Relaxed structures from a DFT study of these cases:
- HfCl4 adsorbed on a full inhibitor layer of aniline (bound by aniline → C6H6N* + ½ H2; 4.5 per nm²) on bare TiN(100)
- the reaction HfCl4 → HfCl3* + Cl* at a full inhibitor layer of aniline (bound by aniline → C6H6N* + ½ H2; 4.5 per nm²) on bare TiN(100)
- the reaction [C6H6N]* + HfCl4 → Cl* + [C6H6N]HfCl3 at a full inhibitor layer of aniline (bound by aniline → C6H6N* + ½ H2; 4.5 per nm²) on bare TiN(100)
- HfCl4 adsorbed on a full inhibitor layer of aniline (bound by aniline → C6H6N* + ½ H2; 4.5 per nm²), less one molecule per cell, on bare TiN(100)
- the reaction HfCl4 → HfCl3* + Cl* at a full inhibitor layer of aniline (bound by aniline → C6H6N* + ½ H2; 4.5 per nm²), less one molecule per cell, on bare TiN(100)
- the reaction [C6H5N]H* + HfCl4 → [C6H5N]HfCl3* + HCl at a full inhibitor layer of aniline (bound by aniline → C6H6N* + ½ H2; 4.5 per nm²), less one molecule per cell, on bare TiN(100)

They can include metastable forms and reference structures, such as a clean host or a free molecule. Learned potentials proposed many of the starting structures, and made any amorphous part.

A slab (C48Cl4H48HfN88Ti80), relaxed in r2SCAN+rVV10 with the first 80 atoms held:
269
Lattice="13.3585 0 0 0 13.3585 0 0 0 30" pbc="T T F"
N 0 0 6
N 6.679 0 6
Ti 4.676 0.668 6
Ti 11.355 0.668 6
N 2.672 1.336 6
N 9.351 1.336 6
Ti 0.668 2.004 6
Ti 7.347 2.004 6
N 5.343 2.672 6
N 12.023 2.672 6
Ti 3.34 3.34 6
Ti 10.019 3.34 6
N 1.336 4.008 6
N 8.015 4.008 6
Ti 6.011 4.676 6
Ti 12.691 4.676 6
N 4.008 5.343 6
N 10.687 5.343 6
Ti 2.004 6.011 6
Ti 8.683 6.011 6
N 0 6.679 6
N 6.679 6.679 6
Ti 4.676 7.347 6
Ti 11.355 7.347 6
N 2.672 8.015 6
N 9.351 8.015 6
Ti 0.668 8.683 6
Ti 7.347 8.683 6
N 5.343 9.351 6
N 12.023 9.351 6
Ti 3.34 10.019 6
Ti 10.019 10.019 6
N 1.336 10.687 6
N 8.015 10.687 6
Ti 6.011 11.355 6
Ti 12.691 11.355 6
N 4.008 12.023 6
N 10.687 12.023 6
Ti 2.004 12.691 6
Ti 8.683 12.691 6
Ti 0 0 8.112
Ti 6.679 0 8.112
N 4.676 0.668 8.112
N 11.355 0.668 8.112
Ti 2.672 1.336 8.112
Ti 9.351 1.336 8.112
N 0.668 2.004 8.112
N 7.347 2.004 8.112
Ti 5.343 2.672 8.112
Ti 12.023 2.672 8.112
N 3.34 3.34 8.112
N 10.019 3.34 8.112
Ti 1.336 4.008 8.112
Ti 8.015 4.008 8.112
N 6.011 4.676 8.112
N 12.691 4.676 8.112
Ti 4.008 5.343 8.112
Ti 10.687 5.343 8.112
N 2.004 6.011 8.112
N 8.683 6.011 8.112
Ti 0 6.679 8.112
Ti 6.679 6.679 8.112
N 4.676 7.347 8.112
N 11.355 7.347 8.112
Ti 2.672 8.015 8.112
Ti 9.351 8.015 8.112
N 0.668 8.683 8.112
N 7.347 8.683 8.112
Ti 5.343 9.351 8.112
Ti 12.023 9.351 8.112
N 3.34 10.019 8.112
N 10.019 10.019 8.112
Ti 1.336 10.687 8.112
Ti 8.015 10.687 8.112
N 6.011 11.355 8.112
N 12.691 11.355 8.112
Ti 4.008 12.023 8.112
Ti 10.687 12.023 8.112
N 2.004 12.691 8.112
N 8.683 12.691 8.112
Ti 4.7 0.651 10.22
Ti 11.38 0.65 10.226
N 2.678 1.329 10.237
N 9.358 1.33 10.237
Ti 0.67 2.003 10.232
Ti 7.35 2.003 10.232
N 5.338 2.678 10.241
N 12.018 2.677 10.241
Ti 3.311 3.354 10.22
Ti 9.992 3.354 10.221
Ti 6.056 4.687 10.228
Ti 12.735 4.686 10.228
N 4.007 5.343 10.249
N 10.687 5.343 10.248
Ti 1.96 6.006 10.22
Ti 8.64 6.004 10.22
Ti 4.698 7.331 10.222
Ti 11.379 7.331 10.221
N 2.677 8.008 10.235
N 9.357 8.009 10.238
Ti 0.67 8.682 10.232
Ti 7.35 8.683 10.231
N 5.338 9.357 10.241
N 12.017 9.357 10.242
Ti 3.31 10.032 10.222
Ti 9.99 10.034 10.222
Ti 6.057 11.366 10.23
Ti 12.735 11.363 10.231
N 4.008 12.022 10.248
Ti 1.96 12.683 10.223
Ti 8.64 12.685 10.221
N 6.677 0.007 10.258
N 13.356 0.005 10.262
N 1.339 4.002 10.253
N 8.018 4.001 10.254
N 6.676 6.686 10.258
N 13.355 6.686 10.258
N 1.338 10.68 10.256
N 8.018 10.681 10.255
N 10.687 12.022 10.25
Ti 2.663 1.343 12.224
Ti 9.343 1.344 12.224
Ti 5.352 2.663 12.223
Ti 12.034 2.66 12.224
Ti 4.003 5.346 12.238
Ti 10.68 5.344 12.238
Ti 2.658 8.019 12.228
Ti 9.342 8.02 12.227
Ti 5.353 9.343 12.223
Ti 12.031 9.344 12.225
Ti 4 12.025 12.238
Ti 10.682 12.026 12.239
N 4.645 0.669 12.322
N 11.331 0.667 12.337
N 0.672 2.007 12.33
N 7.349 2.008 12.334
N 3.362 3.331 12.332
N 10.042 3.33 12.333
N 6.004 4.681 12.337
N 12.685 4.679 12.334
N 2.013 6.017 12.322
N 8.695 6.016 12.322
N 4.646 7.348 12.326
N 11.324 7.348 12.326
N 0.668 8.682 12.333
N 7.351 8.687 12.331
N 3.363 10.011 12.327
N 10.04 10.012 12.333
N 6.006 11.359 12.341
N 2.015 12.693 12.329
N 8.695 12.698 12.325
N 12.683 11.355 12.356
Ti 1.371 4.006 12.531
Ti 8.048 4.007 12.531
Ti 6.652 6.671 12.52
Ti 13.325 6.668 12.527
Ti 1.372 10.679 12.536
Ti 8.053 10.685 12.538
Ti 6.648 13.346 12.526
Ti 13.336 13.332 12.509
H 2.984 8.46 14.344
H 2.811 1.742 14.445
H 9.399 1.712 14.441
H 9.633 8.497 14.434
N 6.553 0.163 14.49
N 13.318 0.177 14.504
N 1.447 4.065 14.486
N 8.121 4.075 14.491
H 11.817 4.55 14.55
N 13.243 6.825 14.495
N 6.598 6.863 14.486
N 1.462 10.687 14.5
N 8.133 10.736 14.499
H 5.205 4.572 14.598
H 5.163 11.227 14.603
H 0.49 1.017 14.731
H 7.092 0.978 14.78
H 1.073 4.962 14.795
H 7.778 4.983 14.801
H 0.444 7.62 14.799
H 7.144 7.676 14.77
H 12.012 11.22 14.822
H 7.723 11.612 14.822
H 1.092 11.566 14.859
C 2.526 8.648 15.313
C 9.033 2.021 15.418
C 2.454 2.056 15.424
C 9.207 8.745 15.406
C 5.256 5.116 15.536
C 11.879 5.067 15.503
C 1.803 9.841 15.523
C 5.197 11.78 15.536
C 1.782 3.286 15.562
C 8.404 3.272 15.562
C 5.968 6.33 15.59
C 12.605 6.272 15.586
C 8.476 9.94 15.562
C 5.902 12.999 15.588
C 12.644 13.128 15.621
C 11.971 11.882 15.682
H 3.377 6.867 16.139
H 9.762 0.237 16.333
H 10.051 7.001 16.317
H 3.276 0.32 16.367
C 2.833 7.779 16.35
C 9.293 1.198 16.501
C 2.77 1.266 16.519
C 9.505 7.921 16.483
H 10.843 3.519 16.553
H 4.227 3.592 16.628
C 11.355 4.468 16.64
H 4.167 10.258 16.629
H 13.126 1.546 16.747
C 4.728 4.55 16.688
C 4.658 11.221 16.687
C 5.98 0.296 16.834
C 12.627 0.583 16.776
C 6.072 6.972 16.839
C 11.35 11.47 16.844
H 6.485 1.254 16.89
C 1.469 3.698 16.876
C 8.086 3.673 16.878
C 12.721 6.873 16.856
H 13.248 7.817 16.941
H 6.592 7.922 16.897
C 1.464 10.143 16.86
C 8.111 10.295 16.88
H 10.871 10.499 16.881
H 0.965 4.648 17.018
H 7.626 4.644 17.032
H 7.568 11.221 17.039
H 0.948 11.075 17.066
C 2.469 8.091 17.653
C 8.961 1.61 17.786
C 2.457 1.696 17.803
C 9.117 8.283 17.767
C 11.946 0.194 17.91
C 11.507 5.06 17.889
C 4.859 5.186 17.918
C 1.805 9.291 17.896
C 4.77 11.866 17.914
C 1.808 2.919 17.967
C 8.367 2.859 17.961
C 12.19 6.271 17.983
C 5.532 6.405 17.98
C 8.434 9.484 17.954
C 11.317 12.302 17.972
C 5.432 13.091 17.973
H 2.713 7.416 18.463
H 9.161 0.969 18.636
H 9.356 7.642 18.606
H 11.886 0.879 18.748
H 2.717 1.087 18.657
H 11.099 4.582 18.771
H 4.446 4.733 18.811
H 4.346 11.42 18.805
H 10.612 12.069 18.768
H 5.518 0.261 18.916
H 12.311 6.755 18.945
H 5.636 6.924 18.926
H 1.545 9.564 18.911
H 8.109 3.202 18.957
H 1.558 3.27 18.963
H 8.14 9.79 18.952
Cl 11.773 9.461 19.659
Cl 1.158 12.326 19.674
Hf 12.494 11.516 20.473
Cl 10.921 13.081 21.213
Cl 13.226 10.792 22.544

A slab (C48Cl4H48HfN88Ti80), relaxed in r2SCAN+rVV10 with the first 80 atoms held:
269
Lattice="13.3585 0 0 0 13.3585 0 0 0 30" pbc="T T F"
N 0 0 6
N 6.679 0 6
Ti 4.676 0.668 6
Ti 11.355 0.668 6
N 2.672 1.336 6
N 9.351 1.336 6
Ti 0.668 2.004 6
Ti 7.347 2.004 6
N 5.343 2.672 6
N 12.023 2.672 6
Ti 3.34 3.34 6
Ti 10.019 3.34 6
N 1.336 4.008 6
N 8.015 4.008 6
Ti 6.011 4.676 6
Ti 12.691 4.676 6
N 4.008 5.343 6
N 10.687 5.343 6
Ti 2.004 6.011 6
Ti 8.683 6.011 6
N 0 6.679 6
N 6.679 6.679 6
Ti 4.676 7.347 6
Ti 11.355 7.347 6
N 2.672 8.015 6
N 9.351 8.015 6
Ti 0.668 8.683 6
Ti 7.347 8.683 6
N 5.343 9.351 6
N 12.023 9.351 6
Ti 3.34 10.019 6
Ti 10.019 10.019 6
N 1.336 10.687 6
N 8.015 10.687 6
Ti 6.011 11.355 6
Ti 12.691 11.355 6
N 4.008 12.023 6
N 10.687 12.023 6
Ti 2.004 12.691 6
Ti 8.683 12.691 6
Ti 0 0 8.112
Ti 6.679 0 8.112
N 4.676 0.668 8.112
N 11.355 0.668 8.112
Ti 2.672 1.336 8.112
Ti 9.351 1.336 8.112
N 0.668 2.004 8.112
N 7.347 2.004 8.112
Ti 5.343 2.672 8.112
Ti 12.023 2.672 8.112
N 3.34 3.34 8.112
N 10.019 3.34 8.112
Ti 1.336 4.008 8.112
Ti 8.015 4.008 8.112
N 6.011 4.676 8.112
N 12.691 4.676 8.112
Ti 4.008 5.343 8.112
Ti 10.687 5.343 8.112
N 2.004 6.011 8.112
N 8.683 6.011 8.112
Ti 0 6.679 8.112
Ti 6.679 6.679 8.112
N 4.676 7.347 8.112
N 11.355 7.347 8.112
Ti 2.672 8.015 8.112
Ti 9.351 8.015 8.112
N 0.668 8.683 8.112
N 7.347 8.683 8.112
Ti 5.343 9.351 8.112
Ti 12.023 9.351 8.112
N 3.34 10.019 8.112
N 10.019 10.019 8.112
Ti 1.336 10.687 8.112
Ti 8.015 10.687 8.112
N 6.011 11.355 8.112
N 12.691 11.355 8.112
Ti 4.008 12.023 8.112
Ti 10.687 12.023 8.112
N 2.004 12.691 8.112
N 8.683 12.691 8.112
Ti 4.701 0.651 10.222
Ti 11.38 0.651 10.224
N 2.678 1.329 10.238
N 9.358 1.329 10.239
Ti 0.671 2.003 10.232
Ti 7.35 2.003 10.234
N 5.338 2.678 10.242
N 12.017 2.678 10.242
Ti 3.311 3.355 10.224
Ti 9.99 3.355 10.224
Ti 6.056 4.687 10.23
Ti 12.736 4.687 10.231
N 10.687 5.343 10.25
Ti 1.96 6.005 10.223
Ti 8.64 6.004 10.222
Ti 4.699 7.331 10.223
Ti 11.38 7.33 10.223
N 2.678 8.009 10.238
N 9.357 8.009 10.239
Ti 0.67 8.682 10.234
Ti 7.349 8.682 10.233
N 5.337 9.358 10.242
N 12.017 9.357 10.243
Ti 3.31 10.034 10.225
Ti 9.99 10.035 10.225
Ti 6.057 11.366 10.231
Ti 12.735 11.365 10.232
N 4.008 12.022 10.25
Ti 1.961 12.683 10.223
Ti 8.64 12.684 10.224
N 6.678 0.006 10.26
N 13.357 0.006 10.259
N 1.338 4.002 10.255
N 8.017 4.001 10.255
N 4.007 5.344 10.25
N 6.677 6.686 10.259
N 13.356 6.685 10.26
N 1.338 10.68 10.256
N 8.018 10.681 10.256
N 10.687 12.022 10.252
Ti 2.664 1.342 12.224
Ti 9.342 1.342 12.226
Ti 5.353 2.663 12.224
Ti 12.033 2.661 12.224
Ti 4.002 5.346 12.239
Ti 10.681 5.345 12.239
Ti 2.661 8.02 12.227
Ti 9.343 8.021 12.225
Ti 5.353 9.343 12.224
Ti 12.032 9.342 12.225
Ti 4.001 12.025 12.239
Ti 10.682 12.025 12.242
N 4.646 0.669 12.325
N 11.327 0.669 12.331
N 0.672 2.007 12.328
N 7.35 2.007 12.333
N 3.362 3.332 12.335
N 10.041 3.331 12.334
N 6.005 4.68 12.34
N 12.685 4.678 12.338
N 2.014 6.016 12.325
N 8.694 6.016 12.323
N 4.646 7.349 12.327
N 11.325 7.348 12.327
N 0.67 8.684 12.333
N 7.351 8.685 12.33
N 3.361 10.012 12.334
N 10.039 10.011 12.338
N 6.006 11.358 12.341
N 12.685 11.356 12.345
N 2.016 12.694 12.325
N 8.694 12.695 12.326
Ti 1.37 4.003 12.534
Ti 8.048 4.005 12.532
Ti 6.65 6.67 12.517
Ti 13.327 6.668 12.522
Ti 1.37 10.681 12.536
Ti 8.049 10.681 12.54
Ti 6.648 13.346 12.521
Ti 13.334 13.343 12.513
H 2.861 1.753 14.437
H 9.495 1.751 14.433
H 9.561 8.445 14.449
H 2.917 8.462 14.393
N 6.569 0.166 14.489
N 13.292 0.175 14.484
N 1.437 4.043 14.496
N 8.115 4.06 14.495
N 13.255 6.84 14.492
N 6.594 6.861 14.487
N 1.437 10.709 14.504
N 8.106 10.715 14.504
H 5.152 4.597 14.603
H 11.798 4.584 14.578
H 5.135 11.254 14.606
H 11.902 11.248 14.67
H 0.489 0.986 14.752
H 7.125 0.97 14.777
H 1.046 4.928 14.817
H 7.741 4.953 14.813
H 0.462 7.635 14.786
H 7.15 7.665 14.77
H 1.046 11.588 14.841
H 7.699 11.593 14.823
C 2.467 2.034 15.413
C 9.101 2.032 15.408
C 2.496 8.695 15.371
C 9.173 8.727 15.427
C 5.222 5.139 15.542
C 11.876 5.109 15.525
C 5.193 11.804 15.542
C 1.769 3.25 15.562
C 8.423 3.258 15.56
C 5.96 6.339 15.593
C 12.619 6.305 15.591
C 1.775 9.893 15.551
C 8.452 9.93 15.572
C 11.907 11.849 15.574
C 5.92 13.01 15.59
C 12.62 13.067 15.588
H 3.367 6.945 16.242
H 3.303 0.294 16.334
H 9.9 0.273 16.319
H 10.048 7.009 16.354
C 2.822 7.861 16.431
C 2.777 1.227 16.497
C 9.392 1.214 16.488
C 9.507 7.933 16.515
H 4.168 3.637 16.638
H 10.828 3.587 16.599
H 4.148 10.297 16.64
C 11.352 4.531 16.673
C 4.689 4.583 16.697
H 10.801 10.41 16.705
C 4.657 11.249 16.697
C 11.306 11.367 16.728
C 6.026 0.299 16.838
C 12.672 0.425 16.801
H 13.2 1.371 16.827
C 6.088 6.974 16.845
H 6.554 1.244 16.893
C 1.431 3.63 16.88
C 8.089 3.639 16.879
C 12.755 6.917 16.854
H 6.631 7.911 16.902
H 13.298 7.853 16.926
C 1.433 10.231 16.88
C 8.112 10.31 16.89
H 0.915 4.572 17.035
H 7.592 4.59 17.038
H 7.576 11.242 17.043
H 0.903 11.161 17.064
C 2.467 8.212 17.727
C 2.431 1.621 17.784
C 9.045 1.606 17.776
C 9.161 8.329 17.802
C 11.52 5.134 17.915
C 4.843 5.212 17.928
C 1.785 9.409 17.937
C 4.795 11.888 17.925
C 11.353 12.098 17.913
C 12.039 13.311 17.935
C 1.765 2.834 17.962
C 8.402 2.83 17.957
C 12.222 6.335 17.991
C 5.544 6.416 17.988
C 8.47 9.528 17.975
C 5.479 13.101 17.981
H 2.682 0.994 18.629
H 9.274 0.966 18.619
H 2.724 7.564 18.555
H 9.43 7.712 18.65
H 12.068 0.551 18.839
H 11.113 4.669 18.804
H 4.426 4.766 18.822
H 4.375 11.443 18.819
H 10.811 11.74 18.781
H 5.588 0.265 18.925
H 12.361 6.826 18.947
H 5.669 6.93 18.935
H 1.516 9.705 18.943
H 1.493 3.163 18.959
H 8.131 3.159 18.955
H 8.199 9.859 18.973
Cl 1.221 12.27 20.233
Cl 12.04 9.404 20.277
Hf 12.72 11.375 21.259
Cl 10.993 12.901 21.44
Cl -0.001 10.852 23.404

A slab (C48H48N88Ti80), relaxed in r2SCAN+rVV10 with the first 80 atoms held:
264
Lattice="13.3585 0 0 0 13.3585 0 0 0 27.5" pbc="T T F"
N 0 0 6
N 6.679 0 6
Ti 4.676 0.668 6
Ti 11.355 0.668 6
N 2.672 1.336 6
N 9.351 1.336 6
Ti 0.668 2.004 6
Ti 7.347 2.004 6
N 5.343 2.672 6
N 12.023 2.672 6
Ti 3.34 3.34 6
Ti 10.019 3.34 6
N 1.336 4.008 6
N 8.015 4.008 6
Ti 6.011 4.676 6
Ti 12.691 4.676 6
N 4.008 5.343 6
N 10.687 5.343 6
Ti 2.004 6.011 6
Ti 8.683 6.011 6
N 0 6.679 6
N 6.679 6.679 6
Ti 4.676 7.347 6
Ti 11.355 7.347 6
N 2.672 8.015 6
N 9.351 8.015 6
Ti 0.668 8.683 6
Ti 7.347 8.683 6
N 5.343 9.351 6
N 12.023 9.351 6
Ti 3.34 10.019 6
Ti 10.019 10.019 6
N 1.336 10.687 6
N 8.015 10.687 6
Ti 6.011 11.355 6
Ti 12.691 11.355 6
N 4.008 12.023 6
N 10.687 12.023 6
Ti 2.004 12.691 6
Ti 8.683 12.691 6
Ti 0 0 8.112
Ti 6.679 0 8.112
N 4.676 0.668 8.112
N 11.355 0.668 8.112
Ti 2.672 1.336 8.112
Ti 9.351 1.336 8.112
N 0.668 2.004 8.112
N 7.347 2.004 8.112
Ti 5.343 2.672 8.112
Ti 12.023 2.672 8.112
N 3.34 3.34 8.112
N 10.019 3.34 8.112
Ti 1.336 4.008 8.112
Ti 8.015 4.008 8.112
N 6.011 4.676 8.112
N 12.691 4.676 8.112
Ti 4.008 5.343 8.112
Ti 10.687 5.343 8.112
N 2.004 6.011 8.112
N 8.683 6.011 8.112
Ti 0 6.679 8.112
Ti 6.679 6.679 8.112
N 4.676 7.347 8.112
N 11.355 7.347 8.112
Ti 2.672 8.015 8.112
Ti 9.351 8.015 8.112
N 0.668 8.683 8.112
N 7.347 8.683 8.112
Ti 5.343 9.351 8.112
Ti 12.023 9.351 8.112
N 3.34 10.019 8.112
N 10.019 10.019 8.112
Ti 1.336 10.687 8.112
Ti 8.015 10.687 8.112
N 6.011 11.355 8.112
N 12.691 11.355 8.112
Ti 4.008 12.023 8.112
Ti 10.687 12.023 8.112
N 2.004 12.691 8.112
N 8.683 12.691 8.112
Ti 4.699 0.65 10.222
Ti 11.379 0.65 10.222
N 2.678 1.329 10.238
N 9.357 1.329 10.238
Ti 0.67 2.003 10.231
Ti 7.349 2.003 10.231
N 5.338 2.678 10.242
N 12.017 2.678 10.242
Ti 3.311 3.355 10.222
Ti 9.991 3.355 10.223
Ti 6.056 4.687 10.231
Ti 12.735 4.687 10.231
N 4.007 5.343 10.249
N 10.687 5.343 10.249
Ti 1.961 6.003 10.222
Ti 8.64 6.003 10.222
Ti 4.699 7.33 10.222
Ti 11.379 7.33 10.222
N 2.678 8.008 10.238
N 9.357 8.008 10.238
Ti 0.67 8.682 10.231
Ti 7.349 8.682 10.231
N 5.338 9.358 10.242
N 12.017 9.358 10.242
Ti 3.311 10.034 10.222
Ti 9.991 10.034 10.222
Ti 6.056 11.367 10.231
Ti 12.735 11.367 10.231
N 4.007 12.022 10.249
N 10.687 12.022 10.249
Ti 1.961 12.682 10.222
Ti 8.64 12.682 10.222
N 6.677 0.007 10.258
N 13.356 0.007 10.258
N 1.338 4.001 10.255
N 8.017 4.001 10.255
N 6.677 6.686 10.258
N 13.356 6.686 10.258
N 1.338 10.68 10.255
N 8.017 10.68 10.255
Ti 2.664 1.341 12.224
Ti 9.343 1.341 12.224
Ti 5.351 2.664 12.223
Ti 12.03 2.664 12.223
Ti 4.002 5.345 12.238
Ti 10.681 5.345 12.238
Ti 2.664 8.02 12.224
Ti 9.343 8.02 12.224
Ti 5.351 9.343 12.223
Ti 12.03 9.343 12.223
Ti 4.002 12.024 12.238
Ti 10.681 12.024 12.238
N 4.646 0.668 12.328
N 11.325 0.668 12.328
N 0.671 2.006 12.333
N 7.35 2.006 12.333
N 3.361 3.331 12.336
N 10.04 3.331 12.336
N 6.005 4.679 12.342
N 12.684 4.679 12.342
N 2.015 6.016 12.326
N 8.694 6.016 12.326
N 4.646 7.348 12.328
N 11.325 7.348 12.328
N 0.671 8.685 12.333
N 7.35 8.685 12.333
N 3.361 10.01 12.336
N 10.04 10.01 12.336
N 6.005 11.358 12.342
N 12.684 11.358 12.342
N 2.015 12.695 12.326
N 8.694 12.695 12.326
Ti 1.37 4.001 12.537
Ti 8.049 4.001 12.537
Ti 6.651 6.671 12.523
Ti 13.33 6.671 12.523
Ti 1.37 10.681 12.537
Ti 8.049 10.681 12.537
Ti 6.651 13.35 12.523
Ti 13.33 13.35 12.523
H 2.86 1.754 14.442
H 9.539 1.754 14.442
H 2.86 8.433 14.442
H 9.539 8.433 14.442
N 6.586 0.178 14.491
N 13.265 0.178 14.491
N 1.436 4.043 14.499
N 8.115 4.043 14.499
N 6.586 6.857 14.491
N 13.265 6.857 14.491
N 1.436 10.723 14.499
N 8.115 10.723 14.499
H 5.157 4.588 14.613
H 11.836 4.588 14.613
H 5.157 11.268 14.613
H 11.836 11.268 14.613
H 0.464 0.983 14.774
H 7.143 0.983 14.774
H 1.047 4.93 14.818
H 7.726 4.93 14.818
H 0.464 7.662 14.774
H 7.143 7.662 14.774
H 1.047 11.609 14.818
H 7.726 11.609 14.818
C 2.47 2.037 15.418
C 9.149 2.037 15.418
C 2.47 8.717 15.418
C 9.149 8.717 15.418
C 5.214 5.138 15.548
C 11.893 5.138 15.548
C 5.214 11.817 15.548
C 11.893 11.817 15.548
C 1.768 3.251 15.565
C 8.448 3.251 15.565
C 5.943 6.343 15.595
C 12.622 6.343 15.595
C 1.768 9.93 15.565
C 8.448 9.93 15.565
C 5.943 13.022 15.595
C 12.622 13.022 15.595
H 3.315 0.302 16.341
H 9.994 0.302 16.341
H 3.315 6.981 16.341
H 9.994 6.981 16.341
C 2.785 1.233 16.503
C 9.464 1.233 16.503
C 2.785 7.912 16.503
C 9.464 7.912 16.503
H 4.168 3.632 16.648
H 10.847 3.632 16.648
H 4.168 10.312 16.648
H 10.847 10.312 16.648
C 4.68 4.584 16.704
C 11.359 4.584 16.704
C 4.68 11.263 16.704
C 11.359 11.263 16.704
C 6.055 0.311 16.843
C 12.734 0.311 16.843
C 6.055 6.99 16.843
C 12.734 6.99 16.843
H 6.585 1.255 16.897
H 13.264 1.255 16.897
C 1.429 3.631 16.883
C 8.108 3.631 16.883
H 6.585 7.934 16.897
H 13.264 7.934 16.897
C 1.429 10.31 16.883
C 8.108 10.31 16.883
H 0.909 4.57 17.038
H 7.588 4.57 17.038
H 0.909 11.25 17.038
H 7.588 11.25 17.038
C 2.435 1.627 17.789
C 9.114 1.626 17.789
C 2.435 8.306 17.789
C 9.114 8.306 17.789
C 4.822 5.223 17.931
C 11.501 5.223 17.931
C 4.822 11.902 17.931
C 11.501 11.902 17.931
C 1.765 2.837 17.965
C 8.444 2.837 17.965
C 5.508 6.434 17.986
C 12.188 6.434 17.986
C 1.765 9.516 17.965
C 8.444 9.516 17.965
C 5.508 13.113 17.986
C 12.188 13.113 17.986
H 2.683 0.998 18.634
H 9.362 0.997 18.634
H 2.683 7.677 18.634
H 9.363 7.677 18.634
H 4.403 4.778 18.826
H 11.083 4.778 18.826
H 4.403 11.457 18.826
H 11.083 11.457 18.826
H 5.619 0.278 18.93
H 12.299 0.278 18.93
H 5.619 6.957 18.93
H 12.299 6.957 18.93
H 1.49 3.165 18.961
H 8.169 3.165 18.961
H 1.49 9.845 18.961
H 8.169 9.845 18.961
